Relaxed surfaces of Ni7Li2Co12 (P-3m1)

Miller indices refer to the conventional cell with roughly a = 2.5 Å, c = 42.6 Å. A slab's termination, or an adsorbate's site, needn't be the most stable one. Unless it was free, the lattice is the bulk crystal's, which may come from another functional.

A (0001) slab (24 Co, 4 Li and 14 Ni atoms, net moment 49.9 μB), relaxed in r2SCAN with the first 32 atoms held:
42
Lattice="2.473 0 0 0 4.2834 0 0 0 56.6447" pbc="T T F"
Ni 1.237 0.714 13.354
Ni 0 2.856 13.354
Co 0 1.428 15.361
Co 1.237 3.569 15.361
Co 1.237 0.714 17.317
Co 0 2.856 17.317
Ni 0 1.428 19.348
Ni 1.237 3.569 19.348
Co 1.237 0.714 21.382
Co 0 2.856 21.382
Co 0 1.428 23.341
Co 1.237 3.569 23.341
Ni 1.237 0.714 25.375
Ni 0 2.856 25.375
Co 0 1.428 27.403
Co 1.237 3.569 27.403
Co 1.237 0.714 29.365
Co 0 2.856 29.365
Co 0 1.428 31.44
Co 1.237 3.569 31.44
Co 1.237 0.714 33.402
Co 0 2.856 33.402
Ni 0 1.428 35.43
Ni 1.237 3.569 35.43
Co 1.237 0.714 37.464
Co 0 2.856 37.464
Co 0 1.428 39.423
Co 1.237 3.569 39.423
Ni 1.237 0.714 41.457
Ni 0 2.856 41.457
Co 0 1.428 43.488
Co 1.237 3.569 43.488
Li 1.237 0.02 7.209
Ni 1.237 2.081 8.988
Ni 0 4.195 9.216
Li 0 1.442 11.126
Li 1.237 3.55 11.245
Co 0 2.853 45.427
Co 1.237 0.717 45.467
Ni 1.237 3.546 47.401
Ni 0 1.43 47.505
Li 0 3.851 49.447

A (10-13) slab (60 Co, 10 Li and 35 Ni atoms, net moment 128.9 μB), relaxed in r2SCAN with the first 53 atoms held:
105
Lattice="2.473 0 0 1.2365 43.0667 0 0 0 27.725" pbc="T T F"
Co 1.237 5.435 11.265
Ni 1.237 15.55 11.348
Co 2.473 21.654 11.547
Ni 2.473 31.772 11.629
Ni 2.473 3.345 11.672
Ni 2.473 42.108 11.745
Ni 1.237 37.805 11.818
Ni 1.237 9.378 11.86
Co 1.237 19.496 11.943
Ni 2.473 25.599 12.142
Co 2.473 35.715 12.224
Co 2.473 7.263 12.263
Co 1.237 13.326 12.456
Co 1.237 23.487 12.545
Co 2.473 29.548 12.738
Li 2.473 0.992 12.761
Li 2.473 39.838 12.846
Co 2.473 11.282 12.87
Co 1.237 17.343 13.062
Co 1.237 27.504 13.151
Co 2.473 33.567 13.344
Co 2.473 5.116 13.383
Ni 2.473 15.231 13.465
Co 1.237 21.334 13.664
Ni 1.237 31.452 13.747
Ni 1.237 3.025 13.79
Ni 2.473 37.486 13.935
Ni 1.237 41.789 13.863
Ni 2.473 9.058 13.978
Co 2.473 19.176 14.061
Ni 1.237 25.28 14.26
Co 1.237 35.395 14.342
Co 1.237 6.944 14.381
Co 2.473 13.006 14.574
Co 2.473 23.168 14.663
Li 1.237 0.672 14.879
Co 1.237 29.228 14.855
Co 1.237 10.963 14.987
Li 1.237 39.519 14.964
Co 2.473 17.023 15.18
Co 2.473 27.185 15.269
Co 1.237 4.796 15.501
Co 1.237 33.247 15.462
Ni 1.237 14.911 15.583
Co 2.473 21.015 15.782
Ni 2.473 2.705 15.907
Ni 2.473 31.133 15.865
Ni 2.473 41.469 15.98
Ni 1.237 8.739 16.096
Ni 1.237 37.166 16.053
Co 1.237 18.857 16.178
Ni 2.473 24.96 16.377
Co 2.473 35.075 16.46
Co 1.237 6.062 7.103
Ni 2.473 4.037 7.528
Ni 1.237 10.019 7.755
Co 2.473 7.93 8.019
Li 2.473 1.53 8.096
Co 1.237 13.996 8.302
Co 2.473 11.932 8.621
Co 1.237 17.962 8.906
Co 2.473 5.789 9.161
Ni 2.473 15.883 9.222
Ni 1.237 3.655 9.547
Co 1.237 21.934 9.515
Ni 2.473 9.705 9.784
Co 2.473 19.838 9.832
Ni 1.237 42.463 9.763
Co 1.237 7.595 10.147
Ni 1.237 25.903 10.114
Co 2.473 13.655 10.327
Co 2.473 23.812 10.411
Li 1.237 40.058 10.371
Li 1.237 1.397 10.506
Co 1.237 11.616 10.746
Co 1.237 29.883 10.712
Co 2.473 17.663 10.939
Co 2.473 27.817 11.017
Co 1.237 33.84 11.307
Co 2.473 6.671 16.418
Co 1.237 12.693 16.708
Co 1.237 22.848 16.786
Co 2.473 10.627 17.013
Co 2.473 28.895 16.979
Li 2.473 39.114 17.219
Co 1.237 16.698 17.314
Li 2.473 0.452 17.354
Co 1.237 26.856 17.398
Ni 2.473 14.608 17.611
Co 2.473 32.916 17.578
Co 1.237 20.672 17.893
Ni 1.237 30.805 17.941
Ni 1.237 41.114 17.962
Co 2.473 18.576 18.21
Ni 2.473 36.855 18.178
Ni 1.237 24.627 18.503
Co 1.237 34.722 18.564
Co 2.473 22.549 18.819
Co 1.237 28.578 19.104
Co 2.473 26.515 19.423
Li 1.237 38.98 19.629
Co 1.237 32.58 19.706
Ni 2.473 30.491 19.97
Ni 1.237 36.473 20.197
Co 2.473 34.449 20.622

A (01-12) slab (60 Co, 10 Li and 35 Ni atoms, net moment 129.3 μB), relaxed in r2SCAN with the first 45 atoms held:
105
Lattice="2.473 0 0 0 42.7996 0 0 0 25.9031" pbc="T T F"
Co 0 8.309 10.756
Co 0 22.503 10.763
Co 1.237 28.569 10.871
Ni 0 4.366 11.153
Co 0 18.487 11.167
Co 1.237 24.527 11.277
Ni 1.237 38.648 11.292
Co 0 14.445 11.574
Co 1.237 20.511 11.681
Co 1.237 34.705 11.689
Li 0 40.873 11.786
Ni 0 10.472 11.973
Ni 1.237 16.541 12.081
Co 1.237 30.661 12.095
Co 0 36.723 12.203
Ni 1.237 0.214 12.288
Co 0 6.505 12.373
Co 1.237 12.567 12.48
Ni 1.237 26.688 12.495
Ni 0 32.756 12.602
Li 0 2.356 12.79
Co 1.237 8.523 12.887
Co 1.237 22.718 12.894
Co 0 28.783 13.002
Ni 1.237 4.58 13.284
Co 1.237 18.701 13.298
Co 0 24.741 13.408
Ni 0 38.863 13.423
Co 1.237 14.659 13.705
Co 0 20.725 13.812
Co 0 34.92 13.819
Li 1.237 41.087 13.917
Ni 1.237 10.686 14.104
Ni 0 16.755 14.212
Co 0 30.875 14.226
Co 1.237 36.938 14.334
Ni 0 0.429 14.419
Co 1.237 6.719 14.503
Co 0 12.782 14.611
Ni 0 26.902 14.626
Ni 1.237 32.971 14.733
Li 1.237 2.57 14.921
Co 0 8.737 15.018
Co 0 22.932 15.025
Co 1.237 28.998 15.133
Li 0 40.877 6.92
Ni 1.237 38.34 7.271
Co 1.237 34.284 7.512
Li 0 2.296 7.671
Co 1.237 30.273 7.911
Co 0 36.336 7.905
Co 0 6.077 8.176
Ni 1.237 0.046 8.279
Ni 0 32.334 8.331
Ni 1.237 26.269 8.358
Co 1.237 8.129 8.691
Co 1.237 22.272 8.726
Co 0 28.345 8.73
Ni 1.237 4.22 9.055
Co 1.237 18.268 9.125
Co 0 24.313 9.136
Ni 0 38.446 9.237
Li 1.237 40.632 9.373
Co 1.237 14.267 9.531
Co 0 34.495 9.544
Co 0 20.318 9.552
Ni 1.237 10.259 9.871
Ni 0 16.33 9.943
Co 0 30.446 9.953
Co 1.237 36.499 10.059
Co 1.237 6.327 10.243
Li 1.237 2.078 10.265
Co 0 12.336 10.331
Ni 0 42.733 10.266
Ni 0 26.476 10.401
Ni 1.237 32.542 10.47
Ni 0 4.766 15.378
Co 0 18.926 15.434
Co 1.237 24.958 15.544
Ni 1.237 39.069 15.489
Co 0 14.873 15.839
Co 1.237 20.947 15.957
Co 1.237 35.152 15.973
Ni 0 10.897 16.208
Ni 1.237 16.968 16.306
Ni 1.237 0.585 16.374
Co 1.237 31.102 16.373
Co 0 37.219 16.385
Li 0 41.127 16.595
Co 0 6.969 16.655
Co 1.237 13.004 16.762
Ni 1.237 27.114 16.764
Ni 0 33.184 16.763
Co 1.237 8.994 17.116
Co 1.237 23.128 17.159
Co 0 29.174 17.177
Ni 1.237 5.047 17.338
Li 0 2.65 17.464
Co 1.237 19.132 17.576
Co 0 25.178 17.587
Co 1.237 15.094 17.977
Co 0 21.174 17.991
Ni 1.237 11.15 18.285
Ni 0 17.172 18.348
Co 0 13.172 18.816

A (10-14) slab (60 Co, 10 Li and 35 Ni atoms, net moment 128.8 μB), relaxed in r2SCAN with the first 49 atoms held:
105
Lattice="2.473 0 0 0 43.4378 0 0 0 26.9919" pbc="T T F"
Co 1.237 5.142 11.229
Co 0 23.533 11.288
Ni 0 37.869 11.259
Ni 1.237 42.171 11.396
Ni 0 3.034 11.533
Co 0 17.37 11.505
Co 1.237 35.761 11.563
Ni 1.237 15.242 11.805
Co 1.237 29.577 11.776
Ni 1.237 9.051 12.016
Co 0 27.515 12.089
Co 0 6.92 12.315
Co 0 21.328 12.301
Li 1.237 39.85 12.386
Li 0 0.631 12.506
Co 1.237 19.153 12.591
Co 1.237 33.562 12.577
Co 1.237 12.966 12.803
Ni 0 31.43 12.877
Co 0 10.904 13.117
Ni 0 25.24 13.088
Co 0 4.72 13.329
Co 1.237 23.111 13.388
Ni 1.237 37.447 13.359
Ni 0 41.748 13.496
Ni 1.237 2.612 13.633
Co 1.237 16.948 13.604
Co 0 35.339 13.663
Ni 0 14.819 13.904
Co 0 29.155 13.875
Ni 0 8.629 14.115
Co 1.237 27.093 14.189
Co 1.237 6.497 14.415
Co 1.237 20.906 14.4
Li 0 39.427 14.485
Li 1.237 0.209 14.606
Co 0 18.731 14.691
Co 0 33.139 14.677
Co 0 12.543 14.903
Ni 1.237 31.008 14.976
Co 1.237 10.482 15.216
Ni 1.237 24.817 15.187
Co 1.237 4.297 15.429
Co 0 22.688 15.487
Ni 0 37.024 15.458
Ni 1.237 41.326 15.596
Ni 0 2.19 15.733
Co 0 16.526 15.704
Co 1.237 34.917 15.763
Co 1.237 5.972 7.104
Ni 0 3.929 7.427
Li 0 1.404 7.874
Ni 1.237 9.892 7.949
Co 0 7.794 8.108
Co 1.237 13.838 8.687
Co 0 11.761 8.903
Co 0 5.599 9.146
Ni 1.237 3.447 9.426
Ni 0 42.629 9.437
Co 1.237 17.768 9.487
Ni 0 15.678 9.698
Co 0 29.987 9.762
Li 0 40.197 9.921
Ni 0 9.48 9.959
Co 1.237 27.895 10.064
Co 1.237 7.354 10.217
Li 1.237 1.145 10.27
Co 1.237 21.708 10.287
Co 0 19.597 10.499
Co 0 33.927 10.557
Co 0 13.399 10.692
Ni 1.237 31.841 10.774
Co 1.237 11.342 11.012
Ni 1.237 25.649 11.021
Ni 1.237 14.407 15.968
Co 1.237 28.714 15.991
Ni 1.237 8.214 16.218
Co 0 26.665 16.313
Co 0 6.13 16.435
Co 0 20.468 16.498
Li 1.237 38.914 16.721
Co 1.237 18.309 16.804
Co 1.237 32.704 16.776
Co 1.237 12.131 17.011
Ni 0 30.576 17.035
Li 0 43.298 17.071
Co 0 10.054 17.226
Ni 0 24.399 17.268
Co 1.237 22.251 17.595
Ni 1.237 36.611 17.566
Ni 0 40.867 17.555
Co 1.237 16.098 17.815
Co 0 34.461 17.846
Ni 0 14 17.983
Co 0 28.293 18.106
Co 1.237 26.2 18.364
Co 1.237 20.04 18.595
Co 0 17.926 18.814
Co 0 32.264 18.883
Ni 1.237 30.166 19.046
Li 0 38.657 19.119
Ni 1.237 23.937 19.306
Co 0 21.871 19.62
Ni 0 36.129 19.564
Co 1.237 34.086 19.887

A (10-12) slab (60 Co, 10 Li and 35 Ni atoms, net moment 129.3 μB), relaxed in r2SCAN with the first 46 atoms held:
105
Lattice="2.473 0 0 0 42.7996 0 0 0 26.3049" pbc="T T F"
Li 1.237 1.57 10.875
Ni 1.237 15.826 10.874
Ni 0 25.902 11.169
Li 0 40.158 11.168
Co 1.237 5.719 11.292
Co 1.237 19.796 11.273
Co 0 29.875 11.569
Ni 1.237 9.686 11.691
Co 1.237 23.813 11.677
Ni 0 3.651 11.801
Co 0 33.919 11.976
Co 1.237 13.659 12.091
Co 1.237 27.854 12.083
Ni 1.237 42.157 12.087
Co 0 7.594 12.198
Ni 0 37.862 12.373
Co 1.237 17.701 12.497
Ni 1.237 31.827 12.483
Co 0 11.638 12.605
Co 1.237 21.717 12.901
Co 1.237 35.794 12.882
Li 0 1.355 13.005
Ni 0 15.612 13.004
Ni 1.237 25.687 13.3
Li 1.237 39.944 13.299
Co 0 5.505 13.423
Co 0 19.582 13.404
Co 1.237 29.661 13.7
Ni 0 9.472 13.822
Co 0 23.598 13.808
Ni 1.237 3.437 13.932
Co 1.237 33.705 14.107
Co 0 13.445 14.222
Co 0 27.64 14.214
Ni 0 41.942 14.218
Co 1.237 7.38 14.329
Ni 1.237 37.648 14.503
Co 0 17.487 14.628
Ni 0 31.613 14.614
Co 1.237 11.424 14.736
Co 0 21.503 15.032
Co 0 35.58 15.013
Li 1.237 1.141 15.136
Ni 1.237 15.397 15.135
Ni 0 25.473 15.431
Li 0 39.729 15.43
Co 1.237 6.186 7.101
Ni 0 4.195 7.631
Ni 1.237 10.14 7.558
Co 0 8.074 7.936
Co 1.237 14.128 7.907
Ni 1.237 42.309 8.07
Li 0 1.747 8.272
Co 0 12.086 8.33
Co 1.237 18.117 8.316
Ni 0 16.057 8.734
Co 1.237 22.114 8.719
Li 1.237 39.984 8.701
Co 0 20.036 9.146
Ni 1.237 26.104 9.128
Co 0 5.974 9.176
Co 0 24.032 9.527
Co 1.237 30.099 9.525
Ni 0 9.919 9.603
Ni 1.237 3.852 9.674
Co 0 13.887 9.947
Co 0 28.057 9.938
Co 1.237 34.067 9.923
Ni 0 42.272 10.031
Co 1.237 7.826 10.072
Co 0 17.917 10.361
Ni 0 32.025 10.351
Ni 1.237 37.997 10.356
Co 1.237 11.871 10.469
Co 0 35.988 10.726
Co 0 21.935 10.76
Co 1.237 19.365 15.546
Co 1.237 5.281 15.569
Co 0 29.439 15.839
Co 1.237 23.384 15.944
Ni 0 3.253 15.973
Ni 1.237 9.263 15.955
Co 0 33.496 16.244
Ni 1.237 41.76 16.228
Co 0 7.21 16.374
Co 1.237 13.239 16.368
Co 1.237 27.423 16.358
Ni 0 37.495 16.622
Ni 1.237 31.403 16.702
Co 0 11.193 16.777
Co 1.237 17.267 16.779
Co 1.237 35.372 17.123
Ni 0 15.194 17.176
Co 1.237 21.266 17.16
Li 0 0.799 17.526
Co 0 19.187 17.586
Ni 1.237 25.252 17.571
Li 1.237 39.785 17.91
Co 0 23.19 17.988
Co 1.237 29.238 17.979
Co 0 27.187 18.394
Co 1.237 33.282 18.382
Ni 0 31.201 18.738
Ni 1.237 37.22 18.652
Co 0 35.21 19.185

A (01-13) slab (60 Co, 10 Li and 35 Ni atoms, net moment 129.2 μB), relaxed in r2SCAN with the first 43 atoms held:
105
Lattice="2.473 0 0 -1.2365 43.0667 0 0 0 25.9284" pbc="T T F"
Ni 0 0 10.846
Co 0 18.514 10.941
Co 0 8.328 11.034
Co 0 36.78 11.073
Li 1.237 2.163 11.242
Co 1.237 30.719 11.265
Co 1.237 20.561 11.354
Co 0 14.497 11.547
Ni 0 4.41 11.625
Ni 0 32.837 11.668
Ni 1.237 16.615 11.949
Ni 1.237 26.771 11.861
Ni 0 10.549 12.143
Ni 0 38.977 12.186
Co 0 28.889 12.264
Co 1.237 12.667 12.545
Co 1.237 22.825 12.457
Li 1.237 41.223 12.569
Co 0 6.607 12.738
Co 0 35.058 12.777
Co 0 24.872 12.87
Ni 1.237 0.32 12.964
Co 1.237 18.834 13.059
Co 1.237 8.648 13.152
Co 1.237 37.099 13.191
Li 0 2.483 13.36
Co 0 31.039 13.383
Co 0 20.88 13.472
Ni 1.237 4.729 13.743
Co 1.237 14.817 13.665
Ni 1.237 33.157 13.786
Ni 0 27.09 13.979
Ni 0 16.935 14.067
Ni 1.237 10.869 14.261
Ni 1.237 39.296 14.303
Co 1.237 29.208 14.381
Co 0 23.145 14.574
Co 0 12.986 14.663
Li 0 41.542 14.686
Co 1.237 6.926 14.855
Co 1.237 35.377 14.895
Co 1.237 25.192 14.987
Ni 0 0.639 15.082
Co 1.237 30.129 7.087
Ni 0 32.176 7.516
Li 1.237 40.794 7.708
Ni 1.237 26.154 7.752
Co 0 28.249 8.018
Ni 0 38.394 8.175
Co 1.237 22.171 8.306
Li 0 2.034 8.564
Co 0 5.944 8.588
Co 0 24.233 8.618
Co 0 34.392 8.571
Co 1.237 18.192 8.912
Co 1.237 36.462 8.916
Ni 0 42.859 8.881
Co 1.237 8.035 8.977
Co 0 30.397 9.129
Co 0 20.26 9.234
Co 1.237 14.217 9.516
Ni 1.237 4.137 9.574
Ni 1.237 32.531 9.576
Ni 0 16.298 9.825
Ni 0 26.456 9.781
Ni 1.237 10.23 10.053
Co 1.237 28.573 10.141
Ni 1.237 38.664 10.129
Li 0 40.853 10.19
Co 0 22.499 10.326
Co 0 12.328 10.409
Co 1.237 6.33 10.624
Co 1.237 34.748 10.645
Co 1.237 24.543 10.747
Co 0 19.163 15.181
Co 0 8.957 15.283
Co 0 37.376 15.304
Co 1.237 31.377 15.519
Co 1.237 21.207 15.603
Li 1.237 2.853 15.738
Ni 0 5.041 15.799
Co 0 15.133 15.787
Ni 0 33.475 15.875
Ni 1.237 17.249 16.148
Ni 1.237 27.408 16.103
Ni 0 11.175 16.353
Co 0 29.489 16.413
Ni 0 39.568 16.355
Co 1.237 23.446 16.695
Co 1.237 13.309 16.799
Ni 1.237 0.847 17.047
Co 0 7.244 17.013
Co 0 25.514 17.017
Co 0 35.671 16.952
Co 1.237 19.473 17.31
Co 1.237 37.761 17.341
Co 1.237 9.313 17.358
Li 1.237 41.672 17.365
Co 0 21.535 17.623
Ni 1.237 5.312 17.753
Co 1.237 15.457 17.91
Li 0 2.911 18.221
Ni 0 17.552 18.177
Ni 1.237 11.53 18.412
Co 0 13.576 18.842

A (01-14) slab (60 Co, 10 Li and 35 Ni atoms, net moment 128.9 μB), relaxed in r2SCAN with the first 42 atoms held:
105
Lattice="2.473 0 0 0 43.4378 0 0 0 25.1421" pbc="T T F"
Li 0 1.758 10.498
Ni 0 16.227 10.5
Co 0 22.454 10.704
Co 0 36.747 10.742
Ni 1.237 4.02 10.772
Ni 1.237 10.177 10.989
Co 1.237 24.519 11.017
Co 1.237 30.703 11.229
Co 0 12.312 11.288
Co 0 18.497 11.5
Ni 0 32.838 11.528
Ni 0 38.996 11.746
Co 1.237 6.269 11.776
Co 1.237 20.561 11.813
Ni 1.237 26.788 12.017
Li 1.237 41.258 12.019
Co 0 8.327 12.09
Ni 0 0 12.308
Co 0 14.514 12.301
Co 0 28.923 12.316
Co 0 35.11 12.527
Li 1.237 2.18 12.598
Ni 1.237 16.649 12.6
Co 1.237 22.877 12.804
Co 1.237 37.169 12.841
Ni 0 4.442 12.871
Ni 0 10.6 13.089
Co 0 24.941 13.117
Co 0 31.126 13.329
Co 1.237 12.735 13.388
Co 1.237 18.919 13.6
Ni 1.237 33.26 13.628
Ni 1.237 39.418 13.845
Co 0 6.691 13.875
Co 0 20.984 13.913
Ni 0 27.211 14.116
Li 0 41.68 14.118
Co 1.237 8.75 14.189
Ni 1.237 0.422 14.408
Co 1.237 14.937 14.401
Co 1.237 29.346 14.415
Co 1.237 35.533 14.627
Co 1.237 29.914 7.083
Li 1.237 40.639 7.214
Ni 0 31.978 7.413
Co 1.237 5.423 7.669
Li 1.237 1.519 7.82
Ni 0 38.231 7.767
Ni 1.237 25.973 7.943
Co 0 7.529 7.958
Co 0 28.08 8.104
Co 0 13.713 8.154
Ni 0 42.748 8.334
Co 0 34.244 8.359
Ni 1.237 15.781 8.469
Co 1.237 36.331 8.6
Ni 0 3.663 8.738
Co 1.237 22.02 8.701
Ni 0 9.776 8.91
Co 0 24.099 8.907
Co 0 30.279 9.11
Co 1.237 11.881 9.167
Co 1.237 18.048 9.434
Ni 1.237 32.432 9.453
Co 0 5.911 9.684
Co 0 20.163 9.697
Ni 1.237 38.585 9.707
Li 0 40.772 9.682
Co 1.237 7.942 9.997
Ni 0 26.378 9.953
Co 1.237 14.079 10.179
Co 1.237 28.507 10.211
Ni 1.237 43.012 10.302
Co 1.237 34.699 10.413
Ni 0 17.067 14.694
Ni 1.237 4.856 14.911
Co 0 23.287 14.913
Co 0 37.549 14.938
Li 0 2.668 14.952
Ni 1.237 11.015 15.164
Co 1.237 25.357 15.223
Co 1.237 31.567 15.447
Co 0 13.17 15.506
Co 0 19.326 15.685
Ni 0 33.68 15.699
Ni 0 39.791 15.881
Co 1.237 7.122 16.008
Co 1.237 21.39 16.01
Co 0 9.204 16.249
Ni 1.237 27.626 16.224
Ni 0 0.731 16.36
Co 0 29.721 16.431
Co 0 15.374 16.521
Co 0 35.925 16.667
Ni 0 5.232 16.848
Ni 1.237 17.49 16.771
Li 1.237 41.944 16.785
Co 1.237 23.692 17.009
Co 1.237 38.033 16.953
Ni 0 11.468 17.203
Co 0 25.774 17.234
Li 1.237 2.853 17.431
Co 1.237 13.535 17.531
Co 1.237 19.728 17.733
Co 0 21.8 18.013

A (10-14) slab (60 Co, 10 Li and 35 Ni atoms, net moment 129.1 μB), relaxed in r2SCAN with the first 39 atoms held:
105
Lattice="2.473 0 0 0 43.4378 0 0 0 24.5724" pbc="T T F"
Ni 0 41.748 10.325
Co 1.237 16.948 10.433
Ni 1.237 2.612 10.462
Co 0 35.339 10.492
Ni 0 14.819 10.733
Co 0 29.155 10.704
Ni 0 8.629 10.944
Co 1.237 27.093 11.018
Co 1.237 6.497 11.244
Co 1.237 20.906 11.229
Li 0 39.427 11.314
Li 1.237 0.209 11.435
Co 0 18.731 11.52
Co 0 33.139 11.506
Co 0 12.543 11.732
Ni 1.237 31.008 11.805
Co 1.237 10.482 12.045
Ni 1.237 24.817 12.016
Co 1.237 4.297 12.257
Co 0 22.688 12.316
Ni 0 37.024 12.287
Ni 1.237 41.326 12.424
Co 0 16.526 12.533
Ni 0 2.19 12.562
Co 1.237 34.917 12.591
Ni 1.237 14.397 12.833
Co 1.237 28.732 12.804
Ni 1.237 8.206 13.044
Co 0 26.671 13.117
Co 0 6.075 13.343
Co 0 20.483 13.329
Li 1.237 39.005 13.414
Li 0 43.225 13.535
Co 1.237 18.308 13.62
Co 1.237 32.717 13.605
Co 1.237 12.121 13.831
Ni 0 30.585 13.905
Co 0 10.059 14.145
Ni 0 24.395 14.116
Li 0 40.627 6.769
Li 1.237 0.959 6.934
Co 1.237 21.74 7.102
Co 0 19.605 7.416
Co 0 33.921 7.365
Co 0 13.383 7.628
Ni 1.237 31.857 7.691
Co 1.237 11.287 7.924
Ni 1.237 25.646 7.94
Co 1.237 5.055 8.128
Co 0 23.557 8.121
Ni 0 37.802 8.166
Co 0 17.363 8.324
Ni 1.237 42.187 8.341
Ni 0 3.002 8.394
Co 1.237 35.755 8.383
Ni 1.237 15.251 8.625
Co 1.237 29.61 8.647
Ni 1.237 9.04 8.871
Co 0 27.514 8.903
Co 0 6.925 9.111
Co 0 21.314 9.1
Li 1.237 39.862 9.061
Li 0 0.697 9.246
Co 1.237 19.138 9.433
Co 1.237 33.567 9.392
Co 1.237 12.958 9.634
Ni 0 31.415 9.731
Co 0 10.888 9.953
Ni 0 25.232 9.956
Co 0 4.743 10.16
Co 1.237 23.104 10.207
Ni 1.237 37.461 10.194
Co 0 3.908 14.376
Co 1.237 22.265 14.424
Ni 1.237 36.592 14.384
Ni 0 40.961 14.448
Ni 1.237 1.786 14.639
Co 1.237 16.122 14.638
Co 0 34.448 14.689
Ni 0 13.99 14.881
Co 0 28.314 14.891
Ni 0 7.833 15.116
Co 1.237 26.253 15.218
Co 1.237 20.064 15.439
Co 1.237 5.719 15.456
Co 0 17.92 15.721
Co 0 32.233 15.717
Li 0 38.433 15.947
Co 0 11.706 15.951
Ni 1.237 30.142 15.979
Li 1.237 42.854 16.038
Co 1.237 9.648 16.21
Ni 1.237 23.978 16.219
Co 0 21.889 16.448
Ni 0 36.032 16.402
Ni 1.237 40.533 16.368
Co 1.237 3.61 16.498
Ni 0 1.62 16.632
Co 0 15.702 16.663
Co 1.237 34.011 16.739
Ni 1.237 13.589 16.874
Co 1.237 27.915 16.929
Ni 1.237 7.446 17.165
Co 0 25.829 17.232
Co 0 5.404 17.513
